Relaxed structures: amorphous Si74Sr26 oxynitride with 73% N

A learned potential made each cell by melting and quenching, and DFT then relaxed it at 0 K.

A cell of the glass, with its volume free (N40O15Si32Sr11), relaxed in r2SCAN+rVV10:
98
Lattice="10.8318 0 0 0 10.8318 0 0 0 10.8318" pbc="T T T"
Sr 6.225 0.582 0.013
N 7.196 6.583 0.108
O 7.233 9.357 0.052
N 3.634 0.387 0.212
O 3.175 4.296 0.375
N 0.808 10.275 0.413
Si 2.645 5.768 0.935
N 5.523 2.869 1.082
N 9.847 5.805 1.077
Si 7.262 3.275 1.249
N 4.195 6.606 1.226
Sr 9.055 9.387 1.443
O 3.897 9.203 1.533
Si 9.763 1.894 1.55
Si 8.154 6.162 1.625
O 10.797 3.259 1.713
Si 3.578 0.057 1.873
N 8.104 1.99 1.915
O 1.549 5.315 2.061
Si 0.759 10.442 2.07
N 7.297 4.736 2.16
Si 10.768 4.856 2.233
O 3.196 1.925 2.299
Si 4.29 7.914 2.433
Si 4.778 2.21 2.527
N 5.165 0.487 2.572
N 10.441 0.725 2.589
N 8.179 7.377 2.773
O 0.358 8.904 2.883
N 2.243 10.432 3.023
N 5.559 8.501 3.419
N 2.982 7.63 3.473
O 7.466 9.956 3.548
Si 6.684 4.334 3.719
N 10.207 4.931 3.74
Si 1.812 8.85 3.714
Si 5.788 10.243 3.735
N 5.194 3.246 3.81
Si 7.226 8.246 3.826
Sr 1.417 2.099 3.906
O 5.656 5.572 4.239
Sr 8.492 1.23 4.447
Sr 10.008 7.094 4.679
Si 4.47 4.491 4.841
N 7.775 3.811 4.857
Si 9.467 4.128 5.035
N 2.865 5.171 5.07
Si 2.907 6.945 5.07
O 10.256 2.674 5.198
O 5.467 10.737 5.228
N 1.496 8.105 5.312
N 7.634 8.015 5.47
O 2.373 1.645 6.287
N 9.771 5.156 6.372
Sr 6.888 5.768 6.443
N 3.961 7.074 6.406
N 4.802 4.255 6.51
N 8.282 10.599 6.55
Si 8.39 8.903 6.674
Sr 5.346 1.88 6.832
Sr 0.992 3.532 6.855
Si 3.613 5.434 6.873
Si 0.907 8.617 6.862
O 1.371 10.155 6.983
N 10.06 8.386 7.128
Sr 5.205 9.063 7.076
Si 2.267 0.574 7.486
Si 9.503 4.929 8.031
Si 8.615 0.333 8.063
N 2.533 5.151 8.123
O 1.627 7.817 8.128
N 3.793 0.185 8.203
N 7.865 8.61 8.39
N 9.878 3.311 8.508
N 7.983 5.472 8.496
N 7.689 1.462 8.826
Si 1.536 6.279 8.8
Si 9.599 8.752 8.83
N 9.938 10.47 8.918
N 10.753 5.742 9.008
N 1.577 1.18 9.075
O 4.133 2.554 9.518
Si 3.303 1.08 9.613
Si 8.831 2.544 9.559
N 5.329 7.818 9.592
Si 6.994 8.164 9.844
Si 7.221 5.057 9.858
Si 0.194 0.428 10.019
N 5.47 4.952 10.02
Sr 2.907 8.927 10.148
Sr 0.948 3.503 10.212
N 9.912 8.051 10.28
N 7.874 3.637 10.541
Si 10.596 6.578 10.541
N 1.638 6.543 10.581
N 9.962 1.665 10.667
Si 4.594 3.653 10.665
Si 5.342 6.537 10.711

A cell of the glass, with its volume free (N42O15Si33Sr12), relaxed in r2SCAN+rVV10:
102
Lattice="11.1101 0 0 0 11.1101 0 0 0 11.1101" pbc="T T T"
Sr 6.844 10.642 0.03
Si 1.841 7.817 0.19
N 6.176 7.946 0.428
N 3.507 1.767 0.623
Si 4.798 2.899 0.581
N 3.447 8.235 0.595
O 6.753 5.288 0.746
Si 7.551 6.743 0.866
O 1.857 4.275 1.127
Si 0.667 3.158 1.305
Si 5.203 5.154 1.356
O 0.899 8.312 1.452
Si 4.802 7.969 1.6
Sr 10.599 6.361 1.655
N 10.648 10.564 1.905
O 10.455 3.91 2.009
Si 2.771 1.204 2.088
N 5.073 3.633 2.053
N 2.379 10.609 2.199
O 7.89 10.712 2.197
N 4.732 6.441 2.319
Si 0.877 9.735 2.441
O 9.138 1.719 2.485
N 8.228 6.785 2.45
N 1.475 2.238 2.56
N 5.003 9.253 2.7
Si 9.374 0.055 2.795
Sr 6.591 1.93 3.077
N 4.086 1.02 3.213
Si 9.558 3.122 3.208
Si 3.826 10.316 3.181
N 8.181 3.983 3.577
Sr 7.328 8.93 3.693
Si 8.476 5.666 3.806
O 0.928 9.153 3.956
Si 1.311 2.865 4.163
N 10.171 5.857 4.342
N 10.705 2.906 4.454
N 9.479 10.857 4.492
Sr 4.782 5.829 4.671
Si 3.672 1.05 4.888
N 1.602 4.44 4.86
N 3.571 10.407 4.928
O 2.123 1.713 5.089
Si 10.963 4.537 5.065
N 7.376 6.085 5.117
Sr 1.368 7.182 5.099
N 7.087 0.938 5.279
Si 8.607 0.392 5.749
Sr 0.562 10.862 5.77
N 4.621 1.81 6.013
N 3.987 7.793 6.16
O 7.075 8.407 6.287
Si 3.925 9.456 6.292
Si 7.848 6.977 6.396
Si 5.97 0.937 6.507
Sr 7.496 3.761 6.684
O 10.501 4.322 6.663
N 9.348 1.614 6.937
N 5.409 10.355 7.176
N 8.311 10.502 7.222
Sr 3.009 3.315 7.281
Si 7.004 9.489 7.548
Si 10.173 2.967 7.586
N 1.718 7.517 7.65
N 2.875 10.092 7.57
N 8.722 6.647 7.734
Si 3.431 7.169 7.724
O 0.124 9.819 7.946
N 6.748 1.399 8.031
N 3.833 5.573 7.974
Si 8.366 0.811 8.204
O 0.518 2.536 8.161
Si 1.504 9.088 8.271
N 5.733 3.769 8.429
Si 4.163 10.921 8.37
O 9.197 3.627 8.678
Sr 11.025 5.959 8.738
N 4.144 1.504 8.817
Si 5.715 2.265 9.108
Si 5.054 5.131 9.071
N 4.257 8.083 9.085
N 7.104 8.718 9.069
N 6.319 6.299 9.245
Si 7.933 6.979 9.197
O 2.028 3.802 9.651
O 8.735 0.71 9.76
N 1.708 0.894 9.843
Si 1.042 2.415 9.751
Si 5.781 7.813 9.791
N 1.758 9.028 10.013
N 4.23 10.554 10.099
Si 3.463 9.064 10.234
Si 3.287 0.948 10.27
Sr 10.84 10.703 10.452
N 1.506 6.29 10.738
N 8.744 6.768 10.686
N 6.069 2.189 10.794
N 4.266 4.747 10.843
Si 2.46 4.898 10.846
Sr 8.522 3.273 10.935
N 11.065 2.644 10.992

A cell of the glass, with its volume free (N40O15Si32Sr11), relaxed in r2SCAN+rVV10:
98
Lattice="10.8742 0 0 0 10.8742 0 0 0 10.8742" pbc="T T T"
Si 4.29 4.697 0.076
N 2.848 7.993 0.219
Sr 4.485 0.789 0.27
Sr 8.181 0.476 0.387
Si 10.37 7.107 0.467
N 7.432 8.913 0.509
Si 4.591 7.566 0.581
N 4.489 3.235 0.837
O 0.225 4.283 0.937
N 1.043 10.112 0.94
Si 1.497 0.941 1.027
Si 9.911 3.138 1.078
N 9.104 6.242 1.074
N 4.646 5.987 1.279
N 0.076 1.819 1.478
O 0.685 7.491 1.608
Si 1.787 8.733 1.564
N 4.97 8.767 1.746
Si 6.7 8.557 1.941
N 6.245 1.361 2.06
N 2.677 1.273 2.179
Si 5.404 2.869 2.206
N 6.495 4.211 2.397
N 8.978 2.933 2.501
Sr 2.221 3.894 2.553
Si 8.558 6.685 2.646
N 6.833 6.976 2.582
N 9.321 10.866 2.601
Si 5.691 5.716 2.71
Si 9.941 1.48 2.865
N 2.512 8.794 3.048
Si 6.079 0.144 3.141
Si 4.136 8.997 3.256
N 7.03 9.648 3.291
Si 7.86 3.887 3.413
N 9.275 8.038 3.361
Si 8.794 9.613 3.517
Si 3.429 1.17 3.656
N 4.426 2.677 3.727
N 8.589 5.405 3.837
N 4.547 10.658 3.76
Sr 0.77 7.375 4.11
N 4.968 5.377 4.331
N 0.432 4.73 4.435
N 10.447 1.735 4.459
O 4.711 8.075 4.548
N 7.05 3.256 4.846
O 2.457 0.835 4.933
Si 5.281 3.663 4.971
Si 9.762 5.336 5.074
Si 0.064 3.237 5.235
O 8.966 10.066 5.161
Si 4.336 6.61 5.443
Si 9.793 0.58 5.591
O 2.718 6.739 5.58
N 9.5 3.922 6.026
O 10.113 6.661 6.015
Sr 6.916 8.414 6.051
Sr 3.394 9.643 6.192
Si 1.531 1.178 6.317
Si 8.046 3.053 6.266
O 8.628 1.459 6.397
N 1.197 2.838 6.407
N 0.196 0.089 6.547
N 4.787 3.408 6.552
O 5.573 10.25 6.928
Sr 1.235 5.422 6.998
N 5.126 6.827 6.952
N 2.609 0.785 7.517
Sr 10.019 8.835 7.748
Si 5.816 2.916 7.778
N 7.416 3.383 7.799
Si 5.355 0.005 8.391
Sr 2.979 3.033 8.417
Sr 10.043 2.119 8.471
Si 4.741 6.531 8.58
O 7.775 8.174 8.556
N 5.264 1.661 8.75
N 2.99 7.097 8.736
Si 2.335 0.167 9.006
O 0.684 3.868 9.046
N 1.421 9.497 9.142
N 3.884 10.092 9.124
N 4.947 4.977 9.364
Si 2.96 8.723 9.407
O 6.495 10.294 9.448
O 10.046 0.025 9.708
Si 6.871 8.683 9.819
N 5.399 7.662 9.887
Sr 7.578 4.976 10.08
N 0.489 6.34 10.089
Si 2.185 6.594 10.185
N 2.068 1.234 10.287
Si 0.88 4.672 10.389
Si 0.188 9.843 10.352
O 10.139 8.509 10.517
O 9.042 3.054 10.598
N 2.555 5.015 10.726

A cell of the glass, with its volume free (N40O15Si32Sr11), relaxed in r2SCAN+rVV10:
98
Lattice="10.9443 0 0 0 10.9443 0 0 0 10.9443" pbc="T T T"
Sr 9.997 1.427 0.108
N 0.997 3.62 0.08
Si 5.599 6.138 0.222
Si 1.927 7.855 0.319
N 7.72 0.417 0.599
N 1.939 1.065 0.558
Si 0.343 5.097 0.646
N 1.932 6.072 0.616
N 6.192 7.706 0.749
N 9.118 8.185 0.664
O 0.832 8.932 0.684
O 3.373 8.46 0.841
Si 1.95 2.613 1.125
O 4.902 0.914 1.214
Si 5.008 2.591 1.267
N 3.497 3.459 1.327
N 8.246 3.551 1.389
Si 10.319 8.966 1.532
Si 7.771 7.845 1.589
Si 4.713 7.785 1.694
N 4.558 6.04 1.76
Si 3.139 5.111 1.898
N 9.889 10.523 2.055
Si 8.18 10.715 2.064
N 10.622 4.931 2.216
Si 8.875 4.864 2.383
Sr 3.046 10.568 2.367
O 1.182 2.684 2.633
O 5.905 2.997 2.624
N 7.414 9.234 2.596
Si 7.57 2.679 2.738
N 8.217 6.474 2.672
O 10.931 7.979 2.793
N 4.635 8.622 3.093
N 7.801 1.053 3.283
N 2.271 5.108 3.337
Si 0.81 4.201 3.377
Si 6.173 8.969 3.726
N 8.354 3.847 3.773
Sr 10.279 1.051 4.115
O 0.806 10.101 4.064
Si 8.364 7.135 4.314
Si 0.004 8.563 4.299
N 6.707 7.561 4.631
Sr 5.772 4.331 4.691
Sr 3.284 7.144 4.675
N 5.923 10.316 4.737
N 0.009 3.782 4.835
N 9.336 8.523 4.849
Si 7.13 0.631 4.907
O 3.204 9.965 5
Si 9.34 4.25 5.114
N 8.983 5.931 5.384
N 6.4 2.01 5.542
N 1.182 8.148 5.499
Si 1.646 9.825 5.508
O 3.922 3.012 5.766
N 8.463 0.084 5.855
Si 4.665 9.937 5.865
Si 6.298 7.576 6.308
Si 8.821 9.429 6.301
Si 4.97 1.946 6.443
Sr 1.667 2.636 6.543
O 8.493 3.842 6.508
N 4.791 8.353 6.537
N 1.111 0.034 6.593
N 6.476 5.947 6.824
N 4.497 0.282 6.906
Si 8.128 5.502 6.883
O 7.522 8.542 6.959
Sr 0.304 6.61 7.428
N 9.915 9.305 7.631
Sr 7.77 1.71 7.816
Si 0.163 10.439 7.874
N 5.195 2.303 8.106
N 8.983 5.896 8.248
N 0.002 3.887 8.301
Si 4.723 0.754 8.569
Sr 5.179 4.594 8.562
N 2.428 4.933 8.771
O 2.096 2.286 9.004
Si 9.602 4.547 9.108
Sr 4.456 8.811 9.161
O 3.304 0.112 9.284
Si 1.338 3.727 9.285
N 0.46 0.113 9.361
Sr 8.306 8.037 9.352
N 5.889 10.907 9.515
N 8.566 3.295 9.609
O 2.046 7.63 9.611
Si 1.925 0.831 9.823
Si 2.81 6.088 9.85
N 4.406 6.46 10.005
O 10.239 5.52 10.442
N 6.802 5.219 10.603
Si 7.431 3.69 10.79
Si 6.236 0.809 10.934
N 6.076 2.594 10.877

A cell of the glass, with its volume free (N42O15Si33Sr12), relaxed in r2SCAN+rVV10:
102
Lattice="11.0642 0 0 0 11.0642 0 0 0 11.0642" pbc="T T T"
O 2.812 6.411 0.226
N 9.717 8.853 0.267
N 1.471 9.13 0.449
N 6.894 0.74 0.622
Sr 0.982 1.674 0.703
O 1.02 4.137 0.712
Si 10.855 5.156 0.926
Si 1.832 7.451 0.907
N 6.931 8.955 0.895
N 4.48 10.462 1.018
N 8.495 3.004 1.113
N 0.256 6.771 1.194
Si 7.194 7.245 1.333
Si 6.196 10.462 1.378
Si 8.162 1.32 1.469
N 5.921 6.248 1.692
Si 10.12 8.046 1.73
Sr 3.283 4.21 2.008
O 10.12 4.86 2.331
Si 1.491 9.343 2.345
N 8.659 7.35 2.375
O 2.383 7.877 2.43
Si 4.003 0.206 2.459
N 9.025 0.536 2.611
N 3.345 1.744 2.629
Si 8.831 3.914 2.577
N 10.994 8.963 2.896
N 0.582 1.684 3.091
N 2.527 10.458 3.087
N 5.704 10.927 3.137
Si 6.044 5.81 3.325
N 7.731 4.906 3.505
Si 2.054 1.089 3.631
Si 10.094 1.399 3.677
N 4.776 4.918 3.831
N 9.229 2.928 3.875
Sr 0.688 6.575 3.95
Si 8.262 6.581 3.908
O 2.149 4.695 4.274
N 6.692 7.14 4.317
Sr 8.852 9.606 4.381
Si 6.22 0.902 4.529
N 6.45 2.616 4.552
Sr 4.711 8.822 4.721
Si 7.967 3.524 4.934
O 9.482 6.778 4.931
Si 3.589 5.036 4.973
N 10.172 0.645 5.205
N 2.188 1.026 5.316
O 3.629 6.632 5.579
N 5.027 0.564 5.732
N 7.46 0.423 5.765
Sr 0.862 3.046 5.934
Si 5.681 3.451 5.907
O 1.283 7.684 6.034
N 4.067 3.91 6.206
N 7.081 4.528 6.158
Si 3.444 0.571 6.281
Si 8.984 1.155 6.273
N 8.878 2.887 6.463
Sr 0.743 10.182 6.461
Si 2.472 6.861 6.832
O 3.191 10.027 6.803
Sr 6.441 6.673 6.941
Si 6.23 0.866 7.004
O 9.525 9.173 6.981
Sr 10.369 6.968 7.232
N 6.187 2.562 7.341
N 2.07 5.258 7.272
N 5.598 8.91 7.308
Si 7.637 3.512 7.526
O 3.476 1.325 7.694
Si 3.576 4.44 7.832
N 9.239 0.643 7.883
Si 3.985 9.007 7.911
N 3.08 7.668 8.159
O 8.47 6.226 8.286
Si 9.205 10.038 8.316
N 0.864 1.77 8.4
O 4.848 5.325 8.397
N 6.276 0.344 8.547
Si 6.198 9.784 8.646
Si 10.549 1.023 8.929
Si 2.496 1.866 8.892
N 3.131 3.426 9.148
N 7.853 9.354 9.188
N 7.877 3.888 9.308
N 10.672 10.365 9.333
O 0.257 7.718 9.399
N 4.557 9.528 9.517
Sr 1.389 5.398 9.59
Sr 5.531 2.304 9.802
Si 8.427 5.65 9.762
O 9.904 1.973 10.203
Sr 4.845 6.925 10.213
N 2.903 0.863 10.254
Si 0.081 9.023 10.33
Si 9.012 3.321 10.525
N 9.791 4.89 10.616
Si 3.746 10.567 10.572
N 7.716 6.908 10.731
Si 8.137 8.656 10.694

A cell of the glass, with its volume free (N40O15Si32Sr11), relaxed in r2SCAN+rVV10:
98
Lattice="10.7778 0 0 0 10.7778 0 0 0 10.7778" pbc="T T T"
Si 3.625 5.594 0.093
N 7.287 9.241 0.141
Si 8.787 10.049 0.157
N 6.798 2.923 0.288
Si 9.503 5.143 0.467
N 2.529 1.61 0.582
N 2.799 4.131 0.58
Sr 1.098 7.431 0.634
Si 4.125 8.481 0.855
N 2.73 9.497 0.896
N 8.836 0.793 0.959
N 9.443 3.547 1.026
Si 8.165 2.488 1.097
O 9.731 8.959 1.148
Sr 5.452 1.023 1.326
N 3.665 6.836 1.459
Si 2.834 2.87 1.739
N 9.829 6.208 1.689
Si 6.886 9.02 1.821
O 7.61 7.552 2.12
Si 9.239 7.648 2.145
N 5.215 9.127 2.109
Sr 6.155 5.445 2.414
Sr 1.027 0.354 2.538
N 4.37 2.913 2.556
Si 8.525 0.588 2.668
O 7.634 2.045 2.71
N 7.592 10.043 2.95
N 1.841 3.105 3.129
N 1.412 6.81 3.124
Si 3.072 6.837 3.197
Sr 10.351 4.321 3.262
O 9.796 0.874 3.616
Si 3.37 3.709 3.698
O 9.783 7.919 3.708
Si 5.086 8.778 3.892
N 3.752 5.382 3.986
O 5.901 7.414 4.056
N 3.421 8.381 4.068
O 7.497 4.862 4.33
Sr 5.666 1.659 4.421
Si 0.463 7.333 4.362
N 2.493 0.41 4.572
Si 2.594 9.509 5.093
N 5.645 9.942 5.067
Sr 7.771 8.334 5.159
N 3.699 3.153 5.301
N 0.057 5.905 5.349
N 0.984 8.708 5.368
Si 2.428 1.903 5.461
Si 4.091 4.892 5.667
Sr 9.446 1.656 5.786
Si 7.047 4.793 5.881
O 6.92 3.035 6.034
N 1.004 3.148 6.085
Si 1.14 4.89 6.279
N 5.492 5.377 6.417
O 2.697 5.422 6.458
N 9.251 10.051 6.504
Si 10.635 9.081 6.672
N 3.513 9.551 6.718
Si 5.266 10.156 6.684
Si 9.829 6.049 6.84
N 8.301 5.388 6.919
N 2.285 1.287 7.05
O 9.879 7.66 7.13
N 5.18 1.082 7.254
Si 6.569 2.161 7.422
N 7.925 1.274 7.697
Si 1.226 2.408 7.681
Si 2.448 10.492 7.678
N 0.31 5.251 7.75
Si 8.166 10.388 7.813
Sr 3.797 7.221 7.926
N 6.57 9.403 7.887
N 0.896 9.758 7.901
O 10.699 1.523 8.276
O 6.482 3.432 8.486
Si 4.591 1.055 8.942
Sr 6.852 6.52 8.904
N 1.664 3.392 8.98
Sr 8.939 3.369 9.009
Si 10.74 10.747 8.961
N 3.117 0.147 9.154
Si 1.229 5.084 9.208
N 9.194 10.142 9.265
N 4.338 2.627 9.551
N 2.495 6.128 9.634
Si 6.027 9.505 9.708
N 5.708 0.332 9.89
Si 5.714 3.614 9.995
N 4.872 8.31 10.075
Si 2.799 2.918 10.156
O 8.367 5.466 10.159
N 5.197 5.194 10.346
O 0.125 5.244 10.361
O 0.737 10.752 10.393
Si 2.394 10.775 10.677
